Relaxed surfaces of CsBeSi3P5 (C2/c)

Miller indices refer to the conventional cell with roughly a = 10.2 Å, b = 10.2 Å, c = 32.3 Å, beta = 94.5°. A slab's termination, or an adsorbate's site, needn't be the most stable one. Unless it was free, the lattice is the bulk crystal's, which may come from another functional.

A (133) slab (32 Be, 32 Cs, 160 P and 96 Si atoms), relaxed in r2SCAN+rVV10 with the first 124 atoms held:
320
Lattice="16.1585 0 0 0.8058 34.0239 0 0 0 27.6631" pbc="T T F"
P 13.331 18.07 11.404
P 15.798 15.383 11.475
Cs 5.251 18.237 11.459
Cs 14.946 21.274 11.594
P 6.866 21.441 11.648
P 4.397 24.125 11.576
Si 2.814 8.512 11.705
Si 10.894 8.512 11.708
Be 0.403 11.198 11.722
Be 8.483 11.187 11.719
Si 6.064 13.856 11.75
Si 14.13 13.864 11.725
P 12.566 24.07 11.746
P 2.02 26.937 11.732
P 10.099 26.96 11.739
P 7.673 29.44 11.694
P 15.754 29.438 11.697
Cs 2.02 1.1 11.842
Cs 10.099 1.101 11.842
Si 11.714 16.567 11.766
P 5.161 32.287 11.818
P 13.24 32.284 11.816
Cs 6.059 3.887 12.747
Cs 14.139 3.888 12.748
P 3.724 6.729 12.773
P 11.804 6.725 12.772
P 6.865 12.052 12.85
P 4.398 14.942 12.843
Si 5.25 22.445 12.823
Si 10.901 25.156 12.84
P 1.21 9.574 12.892
P 9.291 9.573 12.895
P 14.944 12.076 12.857
P 10.098 17.571 12.941
Si 2.834 25.148 12.864
Be 8.482 27.825 12.871
Be 16.561 27.814 12.867
Si 6.07 30.501 12.881
Si 14.151 30.5 12.884
P 12.567 14.887 13.014
Cs 2.018 17.738 12.995
Cs 11.714 20.775 13.131
P 1.166 23.63 13.114
Si 2.019 5.31 13.209
Si 10.098 5.308 13.208
Si 7.688 8.016 13.233
Si 15.766 8.017 13.23
P 3.634 20.942 13.185
P 4.441 28.964 13.238
P 12.522 28.963 13.242
P 6.868 0.434 13.325
P 14.947 0.435 13.324
Be 5.251 10.678 13.252
Be 13.33 10.688 13.256
Si 2.835 13.358 13.285
Si 10.901 13.366 13.261
Si 8.483 16.067 13.302
P 9.334 23.575 13.283
P 14.943 26.437 13.27
P 6.864 26.46 13.278
P 2.108 31.816 13.269
P 10.186 31.812 13.268
P 2.827 3.556 14.338
P 10.907 3.556 14.339
P 0.314 6.202 14.395
P 8.393 6.199 14.394
P 6.06 9.051 14.425
P 14.137 9.052 14.421
P 3.637 11.554 14.385
P 11.716 11.577 14.393
P 1.167 14.44 14.38
Si 2.018 21.948 14.361
Si 15.758 24.649 14.402
Si 7.666 24.657 14.378
Be 5.25 27.337 14.411
Be 13.329 27.326 14.408
Si 2.813 29.998 14.43
Si 10.894 29.997 14.433
P 9.335 14.385 14.549
P 6.867 17.072 14.478
Cs 14.946 17.24 14.532
Si 8.482 32.705 14.454
Si 16.561 32.706 14.455
P 14.093 23.128 14.65
Cs 8.482 20.277 14.668
P 16.562 20.444 14.722
Si 4.431 7.514 14.782
Si 12.509 7.515 14.779
Be 2.019 10.189 14.792
Be 10.098 10.2 14.796
Si 7.667 12.866 14.799
Si 15.759 12.858 14.823
Si 5.251 15.57 14.84
P 6.103 23.072 14.82
P 11.715 25.939 14.806
P 3.636 25.962 14.813
P 1.209 28.442 14.768
P 9.291 28.441 14.771
Cs 3.636 0.103 14.916
Cs 11.715 0.103 14.915
P 6.777 31.286 14.89
P 14.856 31.289 14.892
Cs 7.675 2.89 15.822
Cs 15.754 2.89 15.821
P 5.34 5.727 15.845
P 13.419 5.731 15.847
P 0.401 11.055 15.924
P 8.481 11.078 15.931
P 14.093 13.945 15.917
Si 14.945 21.447 15.897
Si 4.437 24.158 15.913
Si 12.529 24.151 15.938
Be 2.018 26.827 15.945
Be 10.097 26.817 15.941
P 2.828 8.575 15.969
P 10.905 8.576 15.966
P 3.634 16.573 16.015
Si 7.687 29.502 15.958
Si 15.765 29.503 15.955
P 6.103 13.889 16.087
Cs 11.713 16.74 16.069
Cs 5.25 19.777 16.204
P 10.861 22.632 16.188
P 13.329 19.945 16.259
Cs 7.701 24.917 6.467
P 5.295 16.904 8.004
P 3.723 18.397 8.001
Cs 8.341 1.731 8.14
P 14.274 16.221 8.062
Cs 12.469 19.319 8.054
Cs 0.325 1.815 8.227
P 15.499 6.243 8.212
P 7.427 6.286 8.196
P 13.976 7.723 8.16
P 5.899 7.756 8.154
P 2.338 11.524 8.245
P 10.452 11.518 8.237
P 0.733 13.119 8.201
P 8.899 13.159 8.222
Si 12.671 26.477 8.244
P 2.667 25.333 8.267
Si 4.683 26.059 8.316
P 16.375 27.854 8.393
P 10.781 25.145 8.497
P 8.366 27.768 8.452
P 5.976 30.332 8.508
P 14.023 30.332 8.5
P 13.282 22.596 8.613
Si 7.135 32.209 8.626
P 3.594 33.263 8.581
P 11.655 33.292 8.578
Si 14.007 24.618 8.668
Si 15.134 32.186 8.756
Be 1.688 29.039 8.917
Be 9.845 28.985 8.91
Si 5.62 33.906 8.899
Si 13.687 33.953 8.864
Be 15.158 12.288 9.011
Be 7.121 12.383 9.011
Si 12.778 15.058 8.984
Si 4.483 15.178 8.97
Si 1.985 17.561 8.997
Si 1.33 9.832 9.131
Si 9.396 9.861 9.132
Cs 4.283 4.835 9.327
Cs 12.324 4.817 9.298
Cs 2.578 21.941 9.49
P 2.147 7.82 9.648
P 10.215 7.846 9.646
P 13.319 13.033 9.742
P 5.269 13.187 9.702
P 10.847 15.89 9.699
P 16.38 18.605 9.674
Cs 8.528 18.764 9.694
Si 11.536 23.445 9.743
Si 1.197 26.296 9.652
Be 6.891 28.771 9.741
Be 14.979 28.813 9.75
Si 4.525 31.543 9.701
Si 12.58 31.579 9.699
P 7.453 10.495 9.84
Si 9.264 26.201 9.77
P 15.546 10.436 9.857
P 2.648 15.736 9.991
P 7.607 24.648 10.026
Be 3.595 11.747 10.095
Be 11.665 11.671 10.142
Si 14.845 16.992 10.126
P 10.036 21.862 10.118
P 15.771 24.651 10.067
P 5.472 1.467 10.244
Si 0.398 6.415 10.21
Si 8.471 6.438 10.205
Si 6.011 8.794 10.164
Si 14.092 8.751 10.173
Si 1.086 14.152 10.192
Si 9.358 14.215 10.188
P 5.223 27.407 10.161
P 13.332 27.463 10.216
P 8.631 32.778 10.209
P 16.722 32.768 10.204
P 13.56 1.471 10.252
P 2.877 30.005 10.253
P 10.948 30.028 10.251
P 1.253 4.599 11.178
P 9.319 4.615 11.175
P 4.422 10.033 11.237
P 7.672 15.386 11.232
P 12.514 9.997 11.259
Si 8.457 22.944 11.256
Si 6.05 25.673 11.319
Si 14.119 25.686 11.301
Be 3.661 28.272 11.344
Be 11.731 28.306 11.346
P 6.765 7.134 11.438
P 14.849 7.101 11.45
P 2.058 12.531 11.373
P 10.148 12.514 11.373
Si 1.197 30.965 11.398
Si 9.256 30.984 11.393
Si 6.936 33.662 11.414
Si 15.011 33.664 11.414
Si 3.564 4.352 16.249
Si 11.648 4.351 16.249
P 3.736 30.88 16.225
P 11.81 30.913 16.213
Si 1.244 7.031 16.27
Si 9.304 7.05 16.266
Be 6.84 9.742 16.319
Be 14.928 9.709 16.317
Si 4.451 12.341 16.345
P 8.443 25.484 16.29
P 16.511 25.5 16.29
Si 12.54 12.329 16.362
Si 2.044 15.071 16.407
P 2.829 22.628 16.431
P 6.079 27.981 16.426
P 14.145 28.017 16.404
P 1.182 33.399 16.488
P 9.248 33.416 16.485
P 4.223 2.524 17.419
P 12.294 2.52 17.411
P 7.624 8.01 17.41
P 15.711 7.987 17.412
P 13.327 10.552 17.447
P 1.87 5.236 17.454
P 9.937 5.246 17.459
P 5.278 10.607 17.502
P 0.465 16.152 17.545
Si 11.814 21.023 17.537
Si 1.143 23.8 17.475
Si 9.414 23.863 17.471
Be 14.994 26.344 17.521
Si 4.49 29.221 17.499
Si 12.567 29.263 17.49
Si 2.03 31.577 17.458
Si 10.103 31.599 17.453
P 2.894 13.367 17.637
P 10.888 13.363 17.596
Be 6.905 26.267 17.568
P 7.852 22.279 17.672
P 3.048 27.519 17.824
P 11.113 27.579 17.806
Be 3.61 9.244 17.922
Be 11.68 9.201 17.914
Si 1.236 11.814 17.893
Si 15.123 14.57 17.92
P 13.34 24.982 17.921
Si 14.08 6.436 17.964
Si 5.976 6.471 17.962
Si 9.303 11.719 18.011
Cs 1.973 19.25 17.969
P 10.279 19.41 17.99
P 15.813 22.124 17.964
P 5.231 24.828 17.961
P 8.354 30.195 18.015
P 16.444 30.168 18.017
Cs 7.922 16.074 18.173
Cs 6.218 33.18 18.336
Cs 14.336 33.198 18.365
Si 1.105 28.154 18.532
Si 9.171 28.182 18.532
Be 8.812 8.975 18.746
Si 8.516 20.454 18.666
Si 6.018 22.837 18.693
Si 13.881 22.956 18.679
Be 3.38 25.632 18.652
Be 11.501 25.727 18.652
Si 4.881 4.109 18.764
Si 12.972 4.062 18.799
Be 0.656 9.03 18.753
Si 11.526 5.828 18.907
Si 3.366 5.806 19.037
Si 12.652 13.397 18.995
P 15.004 4.722 19.085
P 6.907 4.752 19.082
P 13.377 15.419 19.051
P 4.525 7.683 19.156
P 12.636 7.683 19.163
P 2.135 10.247 19.211
P 15.878 12.87 19.166
P 10.284 10.16 19.27
Si 5.818 11.955 19.347
Cs 9.37 2.175 19.436
Si 13.988 11.537 19.419
P 7.834 12.682 19.396
P 1.602 24.855 19.441
P 8.163 26.491 19.418
P 16.207 26.497 19.426
Cs 1.354 2.26 19.524
P 9.768 24.895 19.462
P 4.602 30.258 19.51
P 12.684 30.292 19.503
P 3.074 31.729 19.468
P 11.161 31.771 19.451
Cs 14.19 18.696 19.609
P 12.385 21.793 19.601
P 6.778 19.618 19.662
P 5.206 21.111 19.659
Cs 2.8 13.098 21.196

A (31-4) slab (32 Be, 32 Cs, 160 P and 96 Si atoms), relaxed in r2SCAN+rVV10 with the first 124 atoms held:
320
Lattice="16.1584 0 0 -7.272 34.023 0 0 0 27.6631" pbc="T T F"
P -0.404 16.573 11.403
P 2.064 13.886 11.474
Cs 7.675 16.74 11.458
Cs 1.212 19.777 11.594
P 9.291 19.944 11.649
P 6.822 22.628 11.577
Si 5.238 7.016 11.705
Si 13.318 7.014 11.708
Be 2.827 9.701 11.722
Be 10.906 9.69 11.718
Si 0.396 12.367 11.725
Si 8.487 12.359 11.749
P -1.167 22.572 11.747
P 4.445 25.439 11.732
P -3.634 25.462 11.74
P 2.021 27.941 11.698
P 10.098 27.942 11.694
Si -2.02 15.07 11.765
P -0.493 30.786 11.816
P 7.586 30.79 11.818
Cs -2.828 33.626 11.843
Cs 5.251 33.627 11.842
Cs 0.403 2.391 12.747
Cs 8.483 2.392 12.747
P 6.148 5.232 12.773
P 14.228 5.228 12.772
P 9.289 10.556 12.849
P 6.822 13.445 12.843
Si 7.675 20.948 12.824
Si -2.833 23.659 12.84
P 3.634 8.077 12.891
P 11.715 8.076 12.895
P 1.209 10.579 12.857
P 12.522 16.074 12.941
Si 5.259 23.651 12.864
Be -5.252 26.328 12.871
Be 2.828 26.317 12.868
Si 0.417 29.002 12.884
Si 8.495 29.003 12.882
P -1.168 13.39 13.013
Cs 4.443 16.241 12.995
Cs -2.02 19.278 13.131
P 3.591 22.132 13.115
Si 4.443 3.813 13.209
Si 12.522 3.811 13.208
Si 2.031 6.521 13.229
Si 10.112 6.52 13.232
P 6.059 19.445 13.186
P -1.211 27.465 13.242
P 6.866 27.467 13.239
Be -0.404 9.192 13.255
Be 7.675 9.181 13.252
Si 5.259 11.861 13.284
Si 13.325 11.869 13.26
Si 10.906 14.57 13.301
P -4.399 22.077 13.284
P 1.21 24.94 13.271
P 9.289 24.963 13.279
P -3.547 30.315 13.269
P 4.533 30.318 13.27
P -6.059 32.961 13.325
P 2.019 32.961 13.324
P 5.251 2.06 14.338
P 13.331 2.059 14.339
P 2.738 4.706 14.394
P 10.817 4.702 14.393
P 0.403 7.555 14.421
P 8.484 7.554 14.425
P -2.018 10.081 14.392
P 6.061 10.058 14.384
P 3.591 12.943 14.379
Si 4.443 20.451 14.362
Si 2.024 23.151 14.403
Si 10.091 23.159 14.379
Be -0.404 25.829 14.408
Be 7.675 25.84 14.411
Si -2.84 28.5 14.434
Si 5.238 28.501 14.431
P 11.759 12.888 14.548
P 9.291 15.576 14.477
Cs 1.211 15.743 14.532
Si -5.252 31.207 14.454
Si 2.828 31.209 14.455
Cs 10.907 18.78 14.668
P 2.828 18.946 14.722
P 0.359 21.63 14.65
Si -1.226 6.018 14.779
Si 6.855 6.017 14.782
Be 4.443 8.693 14.792
Be 12.522 8.704 14.795
Si 2.024 11.362 14.823
Si 10.091 11.37 14.799
Si 7.675 14.073 14.839
P 8.528 21.575 14.82
P -2.018 24.442 14.806
P 6.061 24.465 14.814
P -4.443 26.943 14.772
P 3.635 26.945 14.768
P 1.122 29.792 14.892
P 9.202 29.789 14.89
Cs -1.212 32.63 14.916
Cs 6.867 32.629 14.917
Cs 2.019 1.394 15.82
Cs 10.099 1.393 15.821
P -0.315 4.234 15.847
P 7.764 4.231 15.845
P 2.825 9.558 15.923
P 10.905 9.581 15.931
P 0.359 12.448 15.917
Si 1.212 19.95 15.898
Si -1.204 22.653 15.938
Si 6.862 22.661 15.914
Be -3.636 25.319 15.942
Be 4.443 25.33 15.945
P 5.252 7.078 15.969
P 13.329 7.08 15.965
P 6.058 15.077 16.015
Si 2.032 28.006 15.955
Si 10.112 28.005 15.958
P 8.527 12.393 16.087
Cs -2.021 15.243 16.069
Cs 7.675 18.28 16.205
P -2.872 21.135 16.189
P -0.405 18.447 16.26
Cs 10.129 23.41 6.471
P 7.718 15.404 8.002
P 6.147 16.897 7.997
P 0.541 14.722 8.061
Cs -1.258 17.829 8.053
Cs 2.715 0.331 8.211
Cs 10.83 0.33 8.227
P 1.779 4.842 8.183
P 9.856 4.865 8.174
P 0.184 6.242 8.18
P 8.261 6.263 8.177
P 4.764 10.026 8.241
P 12.879 10.017 8.235
P 3.158 11.621 8.198
P 11.324 11.66 8.22
Si -1.067 24.991 8.233
P 5.089 23.845 8.266
Si 7.109 24.56 8.314
P 2.64 26.366 8.396
P -2.951 23.648 8.503
P -5.365 26.27 8.454
P 0.286 28.831 8.492
P 8.399 28.826 8.501
P -0.451 21.105 8.61
P -2.087 31.797 8.573
P 6.014 31.762 8.563
Si 0.268 23.13 8.66
Si 9.53 30.702 8.681
Si 1.379 30.682 8.791
Si -0.049 32.467 8.844
Be -3.873 27.475 8.904
Be 4.12 27.542 8.913
Si 8.042 32.423 8.875
Be 1.428 10.786 9.01
Be 9.549 10.878 9.011
Si -0.954 13.56 8.985
Si 6.908 13.676 8.967
Si 4.411 16.062 8.997
Si 3.758 8.328 9.123
Si 11.823 8.355 9.125
Cs 6.711 3.34 9.34
Cs 14.778 3.337 9.342
Cs 4.999 20.451 9.486
P 4.589 6.318 9.643
P 12.656 6.342 9.641
P -0.413 11.533 9.741
P 7.696 11.687 9.701
P -2.886 14.392 9.696
P 2.647 17.107 9.673
Cs 10.953 17.268 9.691
Si -2.198 21.946 9.744
Si 3.618 24.802 9.652
Be 9.319 27.269 9.743
Si -1.161 30.085 9.697
Si 6.947 30.053 9.698
P 9.883 8.99 9.839
Si -4.469 24.7 9.771
Be 1.241 27.317 9.752
P 1.818 8.934 9.856
P 5.074 14.236 9.989
P 10.033 23.147 10.026
Be -2.072 10.176 10.14
Be 6.018 10.252 10.094
Si 1.111 15.495 10.127
P -3.696 20.363 10.119
P 2.033 23.156 10.06
Si 2.819 4.933 10.199
Si 10.891 4.952 10.194
Si 0.345 7.266 10.183
Si 8.422 7.304 10.173
Si 3.51 12.654 10.189
Si 11.78 12.717 10.186
P 7.649 25.908 10.162
P -0.401 25.961 10.217
P -2.78 28.526 10.248
P -5.104 31.284 10.211
P 2.984 31.271 10.206
P 8.696 33.993 10.245
P 5.309 28.505 10.252
P 0.63 33.997 10.251
P 3.668 3.11 11.172
P 11.736 3.123 11.168
P 6.842 8.544 11.246
P 10.095 13.891 11.23
P -1.225 8.509 11.269
Si 10.883 21.445 11.257
Si 0.388 24.187 11.302
Si 8.477 24.174 11.319
Be -2 26.804 11.348
Be 6.088 26.772 11.345
P 1.113 5.611 11.446
P 9.188 5.641 11.436
P 4.481 11.035 11.373
P 12.57 11.018 11.372
Si -4.473 29.484 11.393
Si 3.625 29.467 11.397
Si -6.806 32.169 11.415
Si 1.271 32.17 11.414
Si 5.997 2.851 16.248
Si 14.079 2.851 16.249
P -1.922 29.41 16.217
P 6.162 29.379 16.227
Si 3.664 5.536 16.27
Si 11.725 5.553 16.267
Be 1.191 8.216 16.316
Be 9.262 8.249 16.318
Si 6.873 10.846 16.344
P 2.78 24.002 16.291
P 10.869 23.986 16.29
Si -1.197 10.834 16.361
Si 4.467 13.575 16.406
P 5.255 21.129 16.433
P 0.417 26.511 16.395
P 8.508 26.477 16.417
P -4.477 31.911 16.491
P 3.614 31.897 16.495
P 6.654 1.028 17.418
P 14.72 1.023 17.412
P 1.971 6.495 17.415
P 10.041 6.515 17.412
P -0.407 9.06 17.446
P 4.295 3.736 17.452
P 12.366 3.749 17.457
P 7.701 9.113 17.501
P 2.888 14.657 17.544
Si -1.92 19.525 17.536
Si 3.569 22.303 17.477
Si -4.318 22.366 17.474
Be 1.264 24.845 17.523
Si 6.928 27.716 17.49
Si -1.154 27.754 17.48
Si -3.627 30.087 17.464
Si 4.459 30.069 17.469
P 5.317 11.874 17.637
P 13.317 11.865 17.603
Be 9.332 24.768 17.569
P 10.276 20.785 17.674
P 5.467 26.031 17.824
P -2.626 26.087 17.807
Be 14.108 7.704 17.911
Be 6.031 7.752 17.92
Si 3.66 10.32 17.892
Si 1.389 13.074 17.919
P -0.396 23.487 17.922
Si 0.353 4.935 17.966
Si 8.403 4.968 17.965
Si 11.732 10.218 18.011
Cs 4.397 17.752 17.972
P -3.456 17.914 17.99
P 2.078 20.628 17.967
P 7.654 23.334 17.962
P -5.398 28.702 18.02
P 2.694 28.679 18.022
Cs 10.351 14.569 18.177
Cs 0.571 31.683 18.321
Cs 8.638 31.681 18.323
Si -4.566 26.692 18.54
Si 3.527 26.666 18.539
Si 10.939 18.959 18.666
Si 8.442 21.344 18.696
Si 0.145 21.46 18.678
Be 5.8 24.142 18.652
Be -2.236 24.235 18.653
Si 7.308 2.597 18.788
Si 15.399 2.554 18.819
Be 3.065 7.546 18.759
Be 11.229 7.478 18.75
Si 13.971 4.339 18.872
Si 5.82 4.319 18.982
Si -1.077 11.891 19.003
P 1.279 3.223 19.09
P 9.336 3.258 19.1
P -0.358 13.915 19.053
P -1.095 6.19 19.171
P 6.951 6.195 19.162
P 4.557 8.75 19.209
P 2.142 11.372 19.16
P 12.71 8.654 19.267
Si 8.241 10.461 19.349
Cs 11.792 0.667 19.436
Si 0.258 10.03 19.43
P 10.261 11.176 19.397
P 4.025 23.361 19.443
P 2.471 25.004 19.428
P 10.586 24.994 19.422
Cs 3.748 0.666 19.452
P -3.967 23.399 19.465
P -0.993 28.778 19.483
P 7.089 28.758 19.486
P -2.587 30.179 19.48
P 5.493 30.155 19.489
Cs 0.449 17.191 19.61
P -1.35 20.299 19.602
P 9.202 18.123 19.666
P 7.631 19.616 19.661
Cs 5.22 11.611 21.193

A (31-4) slab (32 Be, 32 Cs, 160 P and 96 Si atoms), relaxed in r2SCAN+rVV10 with the first 124 atoms held:
320
Lattice="16.1584 0 0 -7.272 34.023 0 0 0 27.6631" pbc="T T F"
P -0.404 16.573 11.403
P 2.064 13.886 11.474
Cs 7.675 16.74 11.458
Cs 1.212 19.777 11.594
P 9.291 19.944 11.649
P 6.822 22.628 11.577
Si 5.238 7.016 11.705
Si 13.318 7.014 11.708
Be 2.827 9.701 11.722
Be 10.906 9.69 11.718
Si 0.396 12.367 11.725
Si 8.487 12.359 11.749
P -1.167 22.572 11.747
P 4.445 25.439 11.732
P -3.634 25.462 11.74
P 2.021 27.941 11.698
P 10.098 27.942 11.694
Si -2.02 15.07 11.765
P -0.493 30.786 11.816
P 7.586 30.79 11.818
Cs -2.828 33.626 11.843
Cs 5.251 33.627 11.842
Cs 0.403 2.391 12.747
Cs 8.483 2.392 12.747
P 6.148 5.232 12.773
P 14.228 5.228 12.772
P 9.289 10.556 12.849
P 6.822 13.445 12.843
Si 7.675 20.948 12.824
Si -2.833 23.659 12.84
P 3.634 8.077 12.891
P 11.715 8.076 12.895
P 1.209 10.579 12.857
P 12.522 16.074 12.941
Si 5.259 23.651 12.864
Be -5.252 26.328 12.871
Be 2.828 26.317 12.868
Si 0.417 29.002 12.884
Si 8.495 29.003 12.882
P -1.168 13.39 13.013
Cs 4.443 16.241 12.995
Cs -2.02 19.278 13.131
P 3.591 22.132 13.115
Si 4.443 3.813 13.209
Si 12.522 3.811 13.208
Si 2.031 6.521 13.229
Si 10.112 6.52 13.232
P 6.059 19.445 13.186
P -1.211 27.465 13.242
P 6.866 27.467 13.239
Be -0.404 9.192 13.255
Be 7.675 9.181 13.252
Si 5.259 11.861 13.284
Si 13.325 11.869 13.26
Si 10.906 14.57 13.301
P -4.399 22.077 13.284
P 1.21 24.94 13.271
P 9.289 24.963 13.279
P -3.547 30.315 13.269
P 4.533 30.318 13.27
P -6.059 32.961 13.325
P 2.019 32.961 13.324
P 5.251 2.06 14.338
P 13.331 2.059 14.339
P 2.738 4.706 14.394
P 10.817 4.702 14.393
P 0.403 7.555 14.421
P 8.484 7.554 14.425
P -2.018 10.081 14.392
P 6.061 10.058 14.384
P 3.591 12.943 14.379
Si 4.443 20.451 14.362
Si 2.024 23.151 14.403
Si 10.091 23.159 14.379
Be -0.404 25.829 14.408
Be 7.675 25.84 14.411
Si -2.84 28.5 14.434
Si 5.238 28.501 14.431
P 11.759 12.888 14.548
P 9.291 15.576 14.477
Cs 1.211 15.743 14.532
Si -5.252 31.207 14.454
Si 2.828 31.209 14.455
Cs 10.907 18.78 14.668
P 2.828 18.946 14.722
P 0.359 21.63 14.65
Si -1.226 6.018 14.779
Si 6.855 6.017 14.782
Be 4.443 8.693 14.792
Be 12.522 8.704 14.795
Si 2.024 11.362 14.823
Si 10.091 11.37 14.799
Si 7.675 14.073 14.839
P 8.528 21.575 14.82
P -2.018 24.442 14.806
P 6.061 24.465 14.814
P -4.443 26.943 14.772
P 3.635 26.945 14.768
P 1.122 29.792 14.892
P 9.202 29.789 14.89
Cs -1.212 32.63 14.916
Cs 6.867 32.629 14.917
Cs 2.019 1.394 15.82
Cs 10.099 1.393 15.821
P -0.315 4.234 15.847
P 7.764 4.231 15.845
P 2.825 9.558 15.923
P 10.905 9.581 15.931
P 0.359 12.448 15.917
Si 1.212 19.95 15.898
Si -1.204 22.653 15.938
Si 6.862 22.661 15.914
Be -3.636 25.319 15.942
Be 4.443 25.33 15.945
P 5.252 7.078 15.969
P 13.329 7.08 15.965
P 6.058 15.077 16.015
Si 2.032 28.006 15.955
Si 10.112 28.005 15.958
P 8.527 12.393 16.087
Cs -2.021 15.243 16.069
Cs 7.675 18.28 16.205
P -2.872 21.135 16.189
P -0.405 18.447 16.26
Cs 10.125 23.414 6.47
P 7.719 15.406 8.004
P 6.147 16.899 7.999
P 0.54 14.723 8.061
Cs -1.265 17.82 8.052
Cs 2.697 0.265 8.166
Cs 10.816 0.278 8.196
P 1.769 4.76 8.207
P 9.846 4.78 8.199
P 0.241 6.232 8.159
P 8.32 6.254 8.155
P 4.762 10.028 8.244
P 12.876 10.02 8.237
P 3.157 11.623 8.2
P 11.322 11.661 8.222
Si -1.061 24.979 8.246
P 5.091 23.835 8.267
Si 7.107 24.561 8.317
P 2.641 26.357 8.393
P -2.952 23.647 8.498
P -5.367 26.269 8.452
P 0.289 28.834 8.5
P 8.402 28.833 8.508
P -0.451 21.097 8.614
Si 9.556 30.71 8.635
P -2.078 31.795 8.577
P 6.02 31.764 8.579
Si 0.273 23.119 8.669
Si 1.403 30.69 8.748
Be -3.889 27.487 8.911
Be 4.113 27.542 8.917
Si 8.045 32.411 8.896
Si -0.047 32.453 8.866
Be 1.424 10.792 9.01
Be 9.544 10.885 9.011
Si -0.956 13.562 8.984
Si 6.907 13.681 8.97
Si 4.409 16.063 8.996
Si 3.755 8.336 9.131
Si 11.819 8.363 9.132
Cs 6.692 3.329 9.312
Cs 14.763 3.327 9.315
Cs 4.996 20.446 9.492
P 4.572 6.324 9.648
P 12.638 6.348 9.646
P -0.415 11.536 9.741
P 7.693 11.69 9.701
P -2.888 14.393 9.698
P 2.646 17.108 9.672
Cs 10.952 17.267 9.693
Si -2.197 21.947 9.744
Si 3.623 24.799 9.652
Be 1.245 27.317 9.75
Be 9.317 27.272 9.742
Si 6.949 30.045 9.702
Si -1.153 30.082 9.699
P 9.876 8.997 9.839
Si -4.469 24.703 9.771
P 1.812 8.939 9.856
P 5.073 14.239 9.991
P 10.032 23.15 10.028
Be -2.07 10.174 10.141
Be 6.019 10.25 10.094
Si 1.111 15.495 10.126
P -3.697 20.364 10.119
P 2.037 23.155 10.067
Si 2.822 4.921 10.21
Si 10.894 4.94 10.206
Si 0.357 7.257 10.174
Si 8.435 7.295 10.163
Si 3.511 12.655 10.191
Si 11.781 12.718 10.188
P 7.648 25.909 10.162
P -0.401 25.966 10.217
P -5.101 31.282 10.209
P 2.987 31.269 10.205
P 8.701 33.993 10.245
P -2.785 28.531 10.25
P 5.302 28.507 10.254
P 0.634 33.997 10.25
P 3.676 3.104 11.179
P 11.744 3.117 11.174
P 6.846 8.536 11.237
P 10.095 13.889 11.231
P -1.221 8.501 11.259
Si 10.882 21.446 11.257
Si 0.386 24.188 11.301
Si 8.475 24.176 11.32
Be -2.003 26.809 11.347
Be 6.086 26.775 11.344
P 1.114 5.606 11.449
P 9.188 5.636 11.439
P 4.482 11.034 11.373
P 12.571 11.018 11.372
Si -4.476 29.486 11.394
Si 3.621 29.468 11.398
Si -6.798 32.165 11.414
Si 1.278 32.166 11.414
Si 5.989 2.855 16.249
Si 14.072 2.855 16.25
P -1.923 29.415 16.214
P 6.161 29.384 16.225
Si 3.668 5.535 16.27
Si 11.729 5.553 16.265
Be 1.194 8.212 16.317
Be 9.264 8.246 16.319
Si 6.875 10.845 16.344
P 2.778 24.003 16.291
P 10.868 23.987 16.29
Si -1.195 10.832 16.362
Si 4.468 13.575 16.406
P 5.254 21.131 16.432
P 0.413 26.519 16.404
P 8.504 26.484 16.426
P -4.485 31.917 16.485
P 3.606 31.903 16.489
P 6.649 1.027 17.418
P 14.715 1.024 17.413
P 1.977 6.49 17.413
P 10.048 6.514 17.409
P -0.407 9.055 17.446
P 4.292 3.739 17.454
P 12.363 3.751 17.458
P 7.701 9.111 17.501
P 2.889 14.656 17.544
Si -1.92 19.526 17.537
Si 3.569 22.303 17.476
Si -4.319 22.365 17.472
Be 1.261 24.846 17.522
Si 6.915 27.726 17.5
Si -1.166 27.763 17.489
Si -3.631 30.099 17.453
Si 4.456 30.081 17.458
P 5.318 11.87 17.635
P 13.312 11.866 17.596
Be 9.33 24.771 17.569
P 10.277 20.782 17.672
P 5.474 26.024 17.824
P -2.621 26.081 17.807
Be 6.033 7.749 17.921
Be 14.105 7.704 17.913
Si 3.66 10.318 17.893
Si 1.389 13.074 17.919
P -0.393 23.485 17.922
Si 0.344 4.939 17.964
Si 8.401 4.975 17.961
Si 11.727 10.221 18.011
Cs 4.398 17.753 17.97
P -3.455 17.913 17.991
P 2.079 20.627 17.965
P 7.657 23.331 17.962
P -5.381 28.697 18.015
P 2.711 28.672 18.017
Cs 10.353 14.574 18.171
Cs 0.587 31.694 18.348
Cs 8.658 31.691 18.352
Si -4.563 26.685 18.532
Si 3.531 26.657 18.531
Be 11.237 7.479 18.746
Si 10.94 18.957 18.667
Si 8.443 21.34 18.693
Si 0.148 21.459 18.679
Be 5.805 24.136 18.652
Be -2.233 24.229 18.653
Si 7.305 2.61 18.767
Si 15.396 2.567 18.797
Be 3.081 7.534 18.752
Si 13.947 4.331 18.915
Si 5.794 4.31 19.028
Si -1.081 11.902 18.994
P -0.357 13.924 19.049
P 1.27 3.225 19.086
P 9.33 3.257 19.084
P -1.097 6.186 19.163
P 6.948 6.187 19.155
P 4.559 8.751 19.211
P 2.144 11.374 19.165
P 12.709 8.663 19.27
Si 8.243 10.46 19.346
Si 0.253 10.041 19.417
P 10.259 11.185 19.396
P 4.028 23.359 19.441
P 2.474 25.001 19.426
P 10.588 24.993 19.419
Cs 3.766 0.733 19.497
Cs 11.805 0.72 19.467
P -3.966 23.397 19.463
P -1.05 28.788 19.504
P 7.03 28.767 19.508
P 5.504 30.241 19.464
P -2.578 30.261 19.457
Cs 0.456 17.2 19.611
P -1.349 20.297 19.602
P 9.203 18.121 19.664
P 7.631 19.614 19.659
Cs 5.225 11.606 21.193
